Relaxed structures from a DFT study of a Si dangling bond (backed by three Si) near the interface of HfSiO4 on Si(001)

They can include metastable forms and reference structures, such as a clean host or a free molecule. Learned potentials proposed many of the starting structures, and made any amorphous part.

A reaction's end (H5Hf19O89Si123, net moment 1 μB), relaxed in r2SCAN:
236
Lattice="10.8885 0 0 0 10.8885 0 -1.2979 0.0441 32.6726" pbc="T T T"
O 9.27 1.447 0.133
O 1.236 3.951 0.055
O 3.62 6.832 0.066
Si 4.85 5.784 0.425
Si 5.647 10.256 0.429
Si 0.273 5.229 0.452
Si 8.124 2.514 0.626
Si 7.46 8.666 0.608
Si 10.37 0.364 0.687
Si 2.311 2.897 0.737
Si 2.57 7.935 0.713
Si 9.354 4.192 1.726
Si 6.506 1.248 1.756
Si 6.482 6.886 1.777
Si 3.867 9.541 1.84
Si 3.875 4.163 1.894
Si 9.214 9.583 1.875
Si 1.071 1.427 2.034
Si 1.13 6.736 2.051
Si 5.224 2.701 3.141
Si 7.921 5.507 3.078
Si 2.5 0.013 3.219
Si 10.591 8.189 3.211
Si 7.884 0.041 3.271
Si 10.612 2.861 3.282
Si 5.156 8.166 3.266
Si 2.538 5.445 3.375
Si 6.599 4.102 4.488
Si 3.841 1.401 4.567
Si 9.259 1.438 4.593
Si 9.227 6.834 4.556
Si 1.116 9.54 4.559
Si 6.532 9.547 4.611
Si 1.115 4.119 4.675
Si 3.858 6.842 4.687
Si 10.652 0.049 5.909
Si 7.916 2.787 5.945
Si 5.256 5.444 5.933
Si 5.184 0.042 5.951
Si 2.483 2.73 5.971
Si 10.614 5.508 5.952
Si 2.462 8.214 5.977
Si 7.902 8.187 5.954
Si 1.115 1.378 7.324
Si 6.559 1.409 7.294
Si 3.867 4.106 7.293
Si 9.28 4.133 7.325
Si 6.571 6.817 7.334
Si 1.095 6.852 7.314
Si 3.829 9.578 7.334
Si 9.291 9.568 7.273
Si 7.926 0.033 8.633
Si 2.49 5.481 8.629
Si 2.478 0.046 8.702
Si -0.244 2.758 8.675
Si 5.22 2.764 8.668
Si 7.934 5.48 8.708
Si -0.249 8.222 8.661
Si 5.199 8.196 8.678
Si 3.876 1.413 10.034
Si 9.258 1.388 10.019
Si 1.155 4.124 10.008
Si 3.824 6.83 10.027
Si 9.296 6.867 10.04
Si 1.109 9.56 10.038
Si 6.587 9.565 10.027
Si 6.563 4.114 10.061
Si -0.272 0.027 11.369
Si 5.237 0.048 11.39
Si 7.904 2.723 11.418
Si 2.542 2.796 11.381
Si -0.199 5.503 11.351
Si 5.191 5.488 11.401
Si 2.48 8.204 11.391
Si 7.933 8.21 11.419
Si 1.162 1.384 12.629
Si 9.327 4.123 12.662
Si 3.885 9.555 12.723
Si 6.532 1.387 12.845
Si 3.872 4.146 12.822
Si 6.546 6.846 12.764
Si 1.122 6.858 12.762
Si 9.276 9.585 12.796
Si 2.485 0.03 14.007
Si -0.136 2.765 13.95
Si 7.921 5.41 14.02
Si 2.524 5.564 14.144
Si -0.256 8.195 14.135
Si 7.913 0.025 14.206
Si 5.222 8.248 14.162
Si 5.179 2.763 14.252
Si 9.415 1.454 15.323
Si 1.206 4.083 15.445
Si 9.188 6.821 15.392
Si 1.203 9.553 15.418
Si 3.683 1.378 15.512
Si 6.671 4.081 15.547
Si 3.926 6.858 15.597
Si 6.579 9.546 15.663
H 2.627 4.108 16.257
Si -0.416 5.303 16.59
Si -0.091 0.145 16.661
Si 5.779 5.9 16.729
Si 8.416 2.977 16.783
Si 7.44 7.618 16.818
Si 4.918 10.787 16.84
Si 2.011 2.364 16.932
Si 2.776 8.504 16.853
O 9.433 4.204 17.231
O 0.939 1.165 17.521
O 3.889 9.621 17.543
H 9.978 10.255 17.623
O 0.357 6.201 17.693
O 5.337 0.829 18.13
O 8.215 2.064 18.093
O 5.749 5.589 18.329
O 2.1 8.194 18.32
O 2.331 2.964 18.403
O 7.715 7.647 18.433
H 5.029 5.222 18.867
Hf 0.539 7.197 19.334
O 3.104 0.619 19.622
Si 4.731 0.988 19.616
O 9.869 8.557 19.805
O -0.388 0.445 19.868
Hf 3.164 9.401 19.926
Hf 8.773 1.731 19.968
Hf 1.42 2.027 19.958
O 9.754 5.88 19.974
O -0.184 3.239 20.119
O 5.008 2.439 20.249
O 4.077 7.7 20.219
O 7.435 0.397 20.301
O 4.16 5.006 20.29
Hf 8.172 7.274 20.32
O 1.222 9.236 20.337
O 1.827 6.274 20.432
O 8.265 3.643 20.463
Si -0.286 9.839 20.54
O 5.144 10.517 20.477
Si 9.668 4.387 20.698
Si 3.396 6.349 20.84
O 2.59 3.102 21.116
Si 4.119 3.562 21.051
O 7.542 8.973 21.245
Si 6.571 10.347 21.439
O 6.975 6.215 21.637
O 1.329 0.911 21.898
O 9.281 1.651 22.118
O 3.121 9.748 22.077
O -0.678 9.888 22.102
O 9.942 4.727 22.269
O 9.236 7.34 22.314
O 3.549 6.492 22.417
O 4.821 3.863 22.511
O 5.693 9.225 22.604
Si 2.618 0.286 22.733
O 6.872 0.537 22.662
O 3.791 1.342 22.929
Si 7.965 1.65 23.13
Si 9.62 6.024 23.195
Hf 7.309 7.989 23.177
Hf -0.229 0.39 23.335
Hf 6.497 5.033 23.305
Hf 4.091 8.174 23.335
O 7.259 3.085 23.363
O 5.705 6.953 23.9
O 8.207 5.87 24.023
O 2.036 7.998 24.03
O 1.811 10.902 24.127
Hf 4.548 2.663 24.215
O -0.006 6.194 24.167
O 8.852 0.987 24.365
O 7.821 9.114 24.651
Si 1.296 6.813 24.878
O 5.649 1.274 25.022
O -0.272 10.017 24.973
O 5.587 4.374 25.165
O 2.393 5.656 25.207
O 3.954 9.19 25.162
O 2.983 3.104 25.336
Hf 1.711 9.419 25.737
Hf 8.818 10.303 25.8
Si 2.498 4.385 26.206
O 0.92 7.667 26.204
Si 5.88 1.08 26.587
Si 4.508 9.247 26.689
O 7.417 0.668 26.93
O 1.042 4.269 26.936
O 9.808 1.165 26.952
O 5.638 8.147 27.062
O 5.037 10.708 27.09
Hf 5.688 4.413 27.206
O 1.181 10.613 27.235
O 5.589 2.483 27.299
O 3.565 4.613 27.439
O 8.953 9.161 27.41
O 3.137 9.079 27.518
O 7.608 4.705 27.724
Si 0.185 0.769 27.821
O 1.113 2.009 28.392
O 5.176 6.131 28.642
Si 5.787 7.638 28.621
Hf 8.387 1.091 28.683
Hf 0.581 4.088 28.783
O 9.55 3.203 28.884
Si 8.455 8.884 28.913
O 3.527 0.842 29.044
Si 8.63 4.598 28.975
O 7.369 7.668 29.006
O -0.939 5.608 29.051
O -0.609 0.302 29.191
O 5.233 3.796 29.544
O 7.823 10.26 29.476
Si 2.3 1.691 29.565
O 1.607 5.711 29.639
O 4.89 8.557 29.582
Hf 3.666 5.04 29.694
Hf 3.339 9.777 29.659
O 7.157 2.072 29.787
O -1.098 8.506 29.822
O 2.395 3.302 29.886
O 1.61 8.768 29.918
O 7.706 4.556 30.318
Si 6.535 3.402 30.427
Hf 0.17 7.015 30.389
O 1.575 0.659 30.598
Hf 0.191 10.095 30.734
O 3.985 5.389 31.579
O 3.859 10.268 31.552
O -0.95 6.1 31.717
H 6.592 8.308 31.913
O 6.117 3.201 31.967
O -1.03 10.795 32.047
O 0.409 8.422 32.053
H 1.72 2.235 32.321

A reaction's end (H5Hf19O89Si123, net moment 1 μB), relaxed in r2SCAN:
236
Lattice="10.8885 0 0 0 10.8885 0 -1.2979 0.0441 32.6726" pbc="T T T"
O 9.237 1.449 0.137
O 1.196 3.957 0.061
O 3.583 6.833 0.061
Si 0.24 5.243 0.449
Si 4.816 5.79 0.431
Si 5.616 10.264 0.438
Si 8.093 2.518 0.625
Si 7.424 8.672 0.617
Si 10.341 0.365 0.679
Si 2.272 2.905 0.742
Si 2.542 7.942 0.717
Si 9.314 4.204 1.722
Si 6.468 1.26 1.758
Si 6.441 6.896 1.786
Si 3.831 9.551 1.844
Si 3.833 4.173 1.9
Si 9.18 9.592 1.876
Si 1.031 1.433 2.035
Si 1.093 6.748 2.053
Si 5.181 2.709 3.145
Si 7.878 5.513 3.081
Si 2.457 0.02 3.222
Si 10.549 8.197 3.215
Si 7.845 0.05 3.272
Si 10.568 2.869 3.278
Si 5.113 8.175 3.272
Si 2.494 5.453 3.38
Si 6.551 4.113 4.492
Si 3.794 1.411 4.57
Si 9.211 1.452 4.594
Si 9.179 6.844 4.558
Si 1.069 9.551 4.563
Si 6.487 9.559 4.612
Si 1.066 4.126 4.676
Si 3.81 6.855 4.69
Si 10.6 0.061 5.911
Si 7.866 2.797 5.948
Si 5.205 5.458 5.936
Si 5.134 0.051 5.953
Si 2.431 2.737 5.974
Si 10.563 5.516 5.953
Si 2.411 8.225 5.981
Si 7.851 8.197 5.957
Si 1.06 1.386 7.331
Si 6.503 1.422 7.295
Si 3.807 4.125 7.292
Si 9.226 4.145 7.329
Si 6.517 6.832 7.34
Si 1.038 6.865 7.315
Si 3.776 9.59 7.337
Si 9.235 9.583 7.274
Si 7.868 0.048 8.636
Si 2.428 5.496 8.634
Si 2.418 0.047 8.71
Si -0.299 2.771 8.68
Si 5.157 2.78 8.661
Si 7.878 5.491 8.713
Si -0.31 8.234 8.66
Si 5.14 8.21 8.686
Si 3.808 1.435 10.024
Si 9.198 1.405 10.022
Si 1.089 4.145 10.018
Si 3.756 6.847 10.035
Si 9.237 6.884 10.043
Si 1.045 9.558 10.048
Si 6.526 9.582 10.031
Si 6.494 4.128 10.057
Si -0.334 0.037 11.368
Si 5.169 0.078 11.377
Si 7.835 2.745 11.412
Si 2.477 2.811 11.382
Si -0.268 5.523 11.368
Si 5.125 5.503 11.401
Si 2.403 8.199 11.417
Si 7.869 8.22 11.42
Si 1.082 1.411 12.626
Si 9.229 4.157 12.666
Si 3.805 9.598 12.7
Si 6.471 1.406 12.838
Si 3.815 4.154 12.823
Si 1.056 6.841 12.818
Si 6.473 6.861 12.765
Si 9.217 9.591 12.794
Si -0.25 2.79 13.925
Si 2.418 0.072 13.998
Si 7.832 5.444 14.059
Si 5.139 8.283 14.121
Si 7.834 0.027 14.188
Si 5.135 2.788 14.249
Si 2.452 5.505 14.197
Si -0.334 8.208 14.162
Si 9.297 1.487 15.296
Si 1.038 4.067 15.414
Si 9.074 6.872 15.438
Si 1.132 9.601 15.407
Si 3.642 1.409 15.5
Si 3.83 6.91 15.538
Si 6.58 4.116 15.604
Si 6.49 9.556 15.631
Si -0.152 0.23 16.61
Si -0.515 5.336 16.573
Si 5.662 5.998 16.636
Si 8.344 3 16.809
Si 2.714 8.553 16.824
Si 4.875 10.816 16.81
Si 1.995 2.47 16.884
Si 7.332 7.688 16.873
O 9.36 4.229 17.25
O 0.874 1.308 17.395
O 3.838 9.658 17.517
H 9.946 10.369 17.616
O 0.319 6.202 17.664
O 5.353 0.832 18.101
O 8.2 2.084 18.128
O 2.065 8.221 18.294
O 2.394 2.986 18.367
O 7.67 7.892 18.45
O 7.097 5.442 19.265
Hf 0.59 7.136 19.328
H 6.158 5.423 19.533
O 3.155 0.626 19.62
Si 4.789 0.982 19.603
H 7.486 4.6 19.669
O -0.323 0.374 19.837
O 9.915 8.481 19.8
Hf 8.863 1.64 19.949
Hf 3.192 9.393 19.899
Hf 1.541 2.071 19.962
O 9.819 5.827 20.001
O -0.109 3.203 20.148
O 4.173 7.709 20.05
O 5.103 2.427 20.243
O 4.399 5.031 20.241
O 7.525 0.327 20.277
O 1.98 6.197 20.299
Hf 8.161 7.186 20.261
O 1.269 9.16 20.378
O 8.345 3.603 20.463
Si -0.244 9.769 20.526
O 5.203 10.511 20.452
Si 9.758 4.345 20.737
Si 3.54 6.356 20.719
Si 4.252 3.599 21.022
O 2.706 3.175 21.07
O 7.562 8.91 21.225
Si 6.622 10.303 21.415
O 6.985 6.218 21.76
O 1.383 0.931 21.872
O 3.177 9.748 22.047
O 9.315 1.639 22.087
O -0.645 9.869 22.086
O 9.989 4.68 22.308
O 3.648 6.568 22.296
O 9.263 7.29 22.304
O 4.889 3.873 22.514
O 6.913 0.522 22.621
O 5.73 9.213 22.596
Si 2.664 0.279 22.705
O 3.825 1.348 22.905
Si 8 1.634 23.107
Si 9.659 6 23.213
Hf 7.344 7.963 23.155
Hf -0.188 0.373 23.311
O 7.3 3.066 23.368
Hf 6.544 5.029 23.393
Hf 4.146 8.171 23.351
O 5.731 6.965 23.962
O 2.094 7.98 24.02
O 8.274 5.832 24.079
O 1.847 10.886 24.091
Hf 4.564 2.658 24.206
O 0.053 6.185 24.156
O 8.895 0.966 24.333
O 7.877 9.097 24.628
Si 1.346 6.808 24.874
O 5.647 1.262 25.021
O -0.231 10.013 24.957
O 5.598 4.355 25.195
O 2.441 5.65 25.207
O 3.971 9.221 25.173
O 2.997 3.095 25.33
Hf 1.743 9.424 25.723
Hf 8.852 10.289 25.782
Si 2.518 4.375 26.205
O 0.961 7.668 26.192
Si 5.902 1.07 26.584
Si 4.522 9.255 26.702
O 7.444 0.655 26.9
O -1.061 1.171 26.935
O 1.055 4.273 26.924
O 5.645 8.148 27.069
O 5.059 10.71 27.115
Hf 5.697 4.4 27.238
O 1.21 10.634 27.208
O 5.629 2.468 27.309
O 8.972 9.147 27.395
O 3.573 4.593 27.45
O 3.149 9.082 27.527
O 7.617 4.712 27.737
Si 0.205 0.775 27.805
O 1.123 2.016 28.391
Si 5.792 7.641 28.629
Hf 8.403 1.093 28.66
O 5.174 6.136 28.654
Hf 0.593 4.096 28.773
O 9.565 3.206 28.878
Si 8.466 8.882 28.897
Si 8.642 4.598 28.984
O 7.376 7.669 29.005
O 3.522 0.843 29.061
O -0.928 5.61 29.056
O -0.595 0.295 29.168
O 7.835 10.263 29.449
O 5.246 3.801 29.535
Si 2.296 1.695 29.578
O 1.615 5.719 29.634
O 4.9 8.562 29.592
Hf 3.667 5.041 29.703
Hf 3.342 9.774 29.662
O 7.174 2.07 29.777
O -1.093 8.508 29.816
O 2.397 3.308 29.894
O 1.607 8.779 29.924
O 7.72 4.547 30.328
Si 6.545 3.394 30.422
Hf 0.173 7.022 30.393
O 1.558 0.68 30.614
Hf 0.182 10.107 30.736
O 3.968 5.39 31.59
O 3.839 10.27 31.558
O -0.961 6.114 31.716
H 6.552 8.313 31.921
O 6.099 3.193 31.954
O -1.06 10.804 32.034
O 0.39 8.437 32.055
H 1.684 2.247 32.326

A reaction's end (H5Hf19O89Si123, net moment 1 μB), relaxed in r2SCAN:
236
Lattice="10.8885 0 0 0 10.8885 0 -1.2979 0.0441 32.6726" pbc="T T T"
O 9.247 1.444 0.126
O 1.209 3.949 0.051
O 3.595 6.827 0.059
Si 0.249 5.231 0.444
Si 4.827 5.782 0.418
Si 5.625 10.255 0.422
Si 8.102 2.512 0.618
Si 7.435 8.665 0.603
Si 10.349 0.361 0.678
Si 2.284 2.895 0.732
Si 2.549 7.933 0.709
Si 6.48 1.248 1.748
Si 9.327 4.192 1.717
Si 6.455 6.886 1.772
Si 3.842 9.542 1.833
Si 3.848 4.162 1.888
Si 9.19 9.583 1.867
Si 1.044 1.427 2.029
Si 1.105 6.736 2.046
Si 5.196 2.7 3.135
Si 7.892 5.506 3.071
Si 2.471 0.012 3.213
Si 10.563 8.188 3.206
Si 7.857 0.04 3.264
Si 10.583 2.86 3.275
Si 5.128 8.165 3.261
Si 2.51 5.442 3.37
Si 6.568 4.104 4.482
Si 9.196 6.834 4.549
Si 3.811 1.401 4.56
Si 9.228 1.439 4.586
Si 1.086 9.54 4.554
Si 6.503 9.548 4.604
Si 1.084 4.116 4.67
Si 3.828 6.843 4.681
Si 5.151 0.042 5.944
Si 10.619 0.049 5.903
Si 7.885 2.789 5.938
Si 5.225 5.447 5.929
Si 10.581 5.507 5.945
Si 7.87 8.187 5.947
Si 2.45 2.726 5.966
Si 2.43 8.214 5.972
Si 1.082 1.373 7.323
Si 6.523 1.414 7.283
Si 3.828 4.11 7.284
Si 9.247 4.133 7.321
Si 6.54 6.82 7.331
Si 1.058 6.853 7.306
Si 3.796 9.578 7.329
Si 9.256 9.57 7.266
Si 7.889 0.041 8.621
Si 2.45 5.483 8.623
Si 2.44 0.035 8.705
Si -0.274 2.76 8.67
Si 5.178 2.766 8.655
Si 7.901 5.479 8.706
Si -0.286 8.222 8.654
Si 5.164 8.199 8.675
Si 3.833 1.418 10.024
Si 9.223 1.392 10.007
Si 1.119 4.128 10.012
Si 6.516 4.117 10.048
Si 3.783 6.832 10.02
Si 9.264 6.869 10.038
Si 1.072 9.544 10.045
Si 6.547 9.58 10.017
Si -0.31 0.029 11.357
Si 5.191 0.06 11.38
Si 7.856 2.726 11.394
Si 2.508 2.797 11.383
Si -0.232 5.511 11.363
Si 5.141 5.487 11.393
Si 2.44 8.182 11.408
Si 7.898 8.222 11.4
Si 1.11 1.392 12.62
Si 9.255 4.129 12.645
Si 6.48 6.875 12.734
Si 3.832 9.573 12.711
Si 6.499 1.396 12.828
Si 3.844 4.141 12.833
Si 1.108 6.82 12.813
Si 9.247 9.581 12.784
Si -0.211 2.781 13.916
Si 2.426 0.036 14.002
Si 7.906 5.51 13.957
Si -0.275 8.204 14.128
Si 5.171 8.273 14.142
Si 7.866 0.022 14.174
Si 5.147 2.747 14.242
Si 2.496 5.494 14.222
Si 9.329 1.485 15.272
Si 1.065 4.048 15.423
Si 9.148 6.858 15.374
Si 1.155 9.573 15.42
Si 3.648 1.369 15.488
Si 3.902 6.877 15.58
Si 6.538 9.563 15.639
Si 6.245 3.792 16.078
Si -0.143 0.213 16.608
Si -0.508 5.311 16.566
Si 8.354 2.953 16.81
Si 5.772 6.003 16.752
Si 7.449 7.678 16.796
Si 2.744 8.517 16.839
Si 4.887 10.792 16.823
Si 2.012 2.446 16.895
H 5.329 3.261 17.159
O 9.315 4.238 17.213
O 0.886 1.284 17.395
O 3.859 9.627 17.533
H 9.956 10.353 17.615
O 0.303 6.191 17.664
O 5.34 0.8 18.124
O 8.324 1.982 18.094
O 2.091 8.177 18.308
O 2.366 2.978 18.384
O 5.687 5.907 18.387
O 7.769 7.707 18.4
H 5.074 5.346 18.888
Hf 0.535 7.174 19.311
O 3.104 0.625 19.613
Si 4.734 0.986 19.605
O 9.89 8.554 19.801
O -0.333 0.436 19.859
Hf 3.17 9.4 19.919
Hf 8.812 1.701 19.98
Hf 1.453 2.057 19.958
O 9.743 5.875 19.959
O -0.163 3.248 20.118
O 5.021 2.437 20.234
O 7.453 0.386 20.3
O 4.184 5.011 20.292
Hf 8.174 7.284 20.295
O 4.062 7.704 20.252
O 1.244 9.209 20.348
O 8.276 3.618 20.435
O 1.827 6.24 20.399
Si -0.256 9.829 20.537
O 5.148 10.523 20.476
Si 9.665 4.383 20.684
Si 3.385 6.336 20.843
Si 4.148 3.566 21.044
O 2.614 3.118 21.118
O 7.543 8.97 21.235
Si 6.577 10.349 21.436
O 6.989 6.207 21.619
O 1.341 0.928 21.9
O 9.302 1.651 22.123
O 3.129 9.759 22.075
O -0.662 9.891 22.095
O 9.928 4.726 22.255
O 9.241 7.345 22.293
O 3.518 6.477 22.423
O 4.846 3.859 22.505
O 5.7 9.229 22.598
Si 2.627 0.295 22.732
O 6.883 0.543 22.656
O 3.8 1.351 22.925
Si 7.978 1.652 23.129
Si 9.623 6.03 23.177
Hf 7.313 7.987 23.162
Hf -0.217 0.392 23.333
Hf 6.512 5.033 23.295
Hf 4.087 8.171 23.314
O 7.286 3.092 23.358
O 5.704 6.948 23.873
O 8.213 5.887 24.014
O 2.035 8.004 24.021
O 0.002 6.194 24.143
O 1.82 10.906 24.127
Hf 4.55 2.671 24.213
O 8.86 0.984 24.363
O 7.827 9.11 24.637
Si 1.296 6.815 24.864
O 5.655 1.281 25.011
O -0.267 10.016 24.969
O 3.96 9.179 25.147
O 5.593 4.376 25.159
O 2.392 5.658 25.2
O 2.98 3.108 25.331
Hf 1.712 9.418 25.731
Hf 8.82 10.298 25.792
Si 2.493 4.389 26.199
O 0.915 7.665 26.191
Si 5.88 1.08 26.576
Si 4.509 9.244 26.675
O 7.414 0.663 26.921
O 9.805 1.161 26.946
O 1.037 4.27 26.929
O 5.64 8.148 27.056
O 5.029 10.71 27.071
Hf 5.684 4.413 27.199
O 1.176 10.605 27.236
O 5.587 2.482 27.29
O 3.56 4.615 27.433
O 8.947 9.156 27.403
O 3.137 9.076 27.504
O 7.602 4.707 27.72
Si 0.18 0.765 27.817
O 1.107 2.007 28.384
O 5.169 6.133 28.637
Si 5.781 7.639 28.617
Hf 8.382 1.089 28.674
Hf 0.574 4.087 28.774
O 9.544 3.202 28.877
Si 8.449 8.882 28.906
O 3.52 0.84 29.037
Si 8.623 4.596 28.971
O -0.946 5.607 29.047
O 7.362 7.667 29.004
O -0.617 0.301 29.186
O 5.225 3.797 29.535
O 7.816 10.259 29.467
Si 2.293 1.69 29.558
O 1.598 5.71 29.632
O 4.883 8.559 29.574
Hf 3.329 9.775 29.648
Hf 3.658 5.04 29.686
O 7.149 2.07 29.777
O -1.105 8.506 29.817
O 2.389 3.302 29.878
O 1.6 8.767 29.913
O 7.699 4.552 30.314
Si 6.526 3.399 30.418
Hf 0.161 7.014 30.384
O 1.566 0.66 30.591
Hf 0.181 10.096 30.73
O 3.842 10.265 31.544
O 3.968 5.388 31.573
O -0.966 6.102 31.711
H 6.566 8.305 31.908
O 6.1 3.198 31.956
O 0.393 8.423 32.048
O -1.045 10.796 32.04
H 1.69 2.234 32.314

A reaction's end (H5Hf19O89Si123, net moment 1 μB), relaxed in r2SCAN:
236
Lattice="10.8885 0 0 0 10.8885 0 -1.2979 0.0441 32.6726" pbc="T T T"
O 9.233 1.428 0.128
O 1.197 3.936 0.056
O 3.578 6.813 0.059
Si 4.811 5.769 0.432
Si 5.614 10.242 0.438
Si 0.238 5.218 0.453
Si 8.09 2.497 0.623
Si 7.421 8.648 0.617
Si 10.336 0.346 0.682
Si 2.271 2.882 0.742
Si 2.537 7.922 0.716
Si 9.315 4.177 1.727
Si 6.47 1.235 1.761
Si 6.441 6.869 1.787
Si 3.83 9.525 1.846
Si 3.835 4.147 1.9
Si 9.179 9.567 1.877
Si 1.031 1.409 2.037
Si 1.093 6.723 2.055
Si 5.183 2.683 3.149
Si 7.879 5.487 3.086
Si 10.549 8.171 3.22
Si 2.458 10.883 3.227
Si 7.847 0.022 3.277
Si 10.57 2.841 3.286
Si 5.115 8.147 3.277
Si 2.497 5.426 3.382
Si 6.556 4.082 4.499
Si 3.799 1.381 4.577
Si 9.217 1.42 4.602
Si 9.184 6.814 4.566
Si 1.074 9.521 4.57
Si 6.492 9.528 4.62
Si 1.072 4.097 4.684
Si 3.815 6.823 4.698
Si 10.607 0.028 5.921
Si 5.212 5.424 5.945
Si 5.139 0.021 5.962
Si 2.438 2.706 5.985
Si 7.872 2.765 5.957
Si 10.57 5.486 5.962
Si 2.418 8.193 5.989
Si 7.857 8.165 5.968
Si 1.071 1.351 7.343
Si 6.513 1.388 7.306
Si 3.819 4.088 7.306
Si 9.235 4.111 7.339
Si 1.048 6.831 7.326
Si 9.246 9.547 7.287
Si 3.785 9.555 7.348
Si 6.527 6.793 7.352
Si 7.878 0.012 8.646
Si 2.44 5.462 8.644
Si 2.429 0.011 8.723
Si -0.289 2.736 8.689
Si 5.169 2.741 8.677
Si 7.889 5.453 8.728
Si -0.296 8.198 8.675
Si 5.15 8.171 8.695
Si 3.826 1.388 10.042
Si 9.212 1.366 10.032
Si 1.104 4.109 10.026
Si 3.77 6.81 10.05
Si 6.541 9.539 10.04
Si 6.51 4.086 10.075
Si 9.251 6.845 10.059
Si 1.063 9.518 10.066
Si 5.184 0.02 11.391
Si 7.85 2.695 11.424
Si 2.49 2.772 11.384
Si -0.248 5.484 11.375
Si 5.143 5.468 11.412
Si 2.422 8.159 11.437
Si 7.883 8.183 11.432
Si -0.32 10.887 11.377
Si 1.104 1.367 12.627
Si 9.259 4.105 12.664
Si 3.825 9.55 12.735
Si 6.49 1.341 12.847
Si 3.829 4.114 12.824
Si 1.073 6.8 12.833
Si 6.489 6.827 12.78
Si 9.233 9.553 12.808
Si -0.221 2.744 13.911
Si 2.434 0.04 13.992
Si 7.865 5.404 14.023
Si 5.172 8.23 14.148
Si 5.142 2.719 14.22
Si 2.465 5.461 14.197
Si -0.305 8.181 14.167
Si 7.856 10.864 14.214
Si 9.337 1.447 15.292
Si 1.059 4.012 15.408
Si 9.118 6.812 15.42
Si 1.156 9.583 15.414
Si 3.655 1.364 15.502
Si 6.63 4.025 15.52
Si 3.827 6.87 15.554
Si 6.519 9.497 15.68
Si 5.709 5.907 16.497
Si -0.117 0.211 16.617
Si -0.491 5.274 16.561
Si 8.366 2.957 16.767
Si 7.361 7.569 16.819
Si 2.726 8.526 16.812
Si 4.887 10.78 16.815
Si 2.02 2.442 16.878
O 9.358 4.193 17.246
O 0.897 1.289 17.438
O 3.842 9.626 17.546
H 9.978 10.339 17.614
O 0.321 6.149 17.672
O 5.331 0.82 18.105
O 8.158 2.05 18.084
O 5.634 5.585 18.267
O 2.078 8.171 18.284
O 2.393 2.996 18.363
O 7.489 7.431 18.503
H 6.23 6.261 18.683
H 4.951 5.259 18.944
Hf 0.536 7.174 19.279
O 3.106 0.628 19.604
Si 4.736 0.989 19.588
O 9.859 8.573 19.728
O -0.369 0.464 19.814
Hf 8.779 1.733 19.931
Hf 1.444 2.063 19.901
Hf 3.157 9.402 19.852
O 9.767 5.892 19.987
O -0.169 3.257 20.106
O 4.089 7.693 20.134
O 5.023 2.445 20.216
O 4.209 5.022 20.234
O 7.454 0.393 20.287
O 1.224 9.236 20.291
O 8.271 3.65 20.431
O 1.841 6.253 20.373
Hf 8.22 7.296 20.376
Si -0.278 9.853 20.474
O 5.154 10.526 20.458
Si 9.671 4.389 20.691
Si 3.4 6.365 20.788
Si 4.142 3.568 21.019
O 2.605 3.142 21.073
O 7.558 8.994 21.263
Si 6.574 10.365 21.428
O 6.992 6.223 21.613
O 1.334 0.93 21.85
O 3.122 9.747 22.031
O -0.675 9.897 22.036
O 9.286 1.661 22.085
O 9.922 4.73 22.268
O 9.249 7.357 22.333
O 3.561 6.512 22.359
O 4.828 3.878 22.481
O 6.866 0.567 22.642
O 5.69 9.24 22.593
Si 2.617 0.289 22.681
O 3.785 1.353 22.889
Si 7.976 1.667 23.104
Si 9.618 6.025 23.202
Hf 7.297 8.008 23.192
Hf -0.227 0.388 23.285
O 7.283 3.108 23.341
Hf 6.496 5.032 23.316
Hf 4.078 8.191 23.31
O 5.692 6.962 23.88
O 8.197 5.89 24.022
O 2.033 7.988 24.001
O 1.809 10.897 24.075
Hf 4.52 2.669 24.193
O -0.007 6.179 24.17
O 8.862 0.996 24.333
O 7.795 9.143 24.651
Si 1.296 6.814 24.867
O -0.277 10.018 24.928
O 5.628 1.292 25.001
O 5.578 4.374 25.145
O 3.942 9.197 25.14
O 2.392 5.659 25.2
O 2.962 3.107 25.318
Hf 1.706 9.431 25.707
Hf 8.829 10.326 25.786
Si 2.483 4.386 26.199
O 0.917 7.68 26.182
Si 5.87 1.086 26.566
Si 4.492 9.25 26.673
O 7.41 0.685 26.904
O 9.799 1.171 26.937
O 1.027 4.273 26.927
O 5.615 8.141 27.04
O 5.034 10.709 27.065
Hf 5.671 4.412 27.206
O 1.17 10.634 27.189
O 5.57 2.484 27.282
O 3.551 4.608 27.429
O 8.951 9.171 27.388
O 3.118 9.092 27.495
O 7.592 4.699 27.72
Si 0.177 0.773 27.807
O 1.102 2.01 28.385
O 5.16 6.131 28.633
Si 5.772 7.638 28.602
Hf 8.376 1.09 28.669
Hf 0.567 4.088 28.777
O 9.536 3.195 28.876
Si 8.447 8.882 28.89
O 3.511 0.839 29.041
Si 8.614 4.589 28.973
O -0.956 5.6 29.046
O 7.357 7.669 28.971
O -0.617 0.292 29.17
O 5.22 3.798 29.53
O 7.81 10.257 29.451
Si 2.285 1.689 29.564
O 1.59 5.709 29.633
O 4.88 8.562 29.561
Hf 3.649 5.039 29.699
Hf 3.325 9.776 29.663
O 7.137 2.067 29.765
O -1.113 8.5 29.807
O 2.382 3.302 29.881
O 1.594 8.771 29.912
O 7.69 4.545 30.314
Si 6.517 3.392 30.42
Hf 0.15 7.01 30.396
O 1.555 0.661 30.593
Hf 0.171 10.093 30.732
O 3.956 5.379 31.581
O 3.833 10.255 31.554
O -0.971 6.089 31.715
H 6.548 8.289 31.919
O 6.091 3.182 31.954
O 0.385 8.417 32.048
O -1.063 10.788 32.034
H 1.678 2.224 32.323
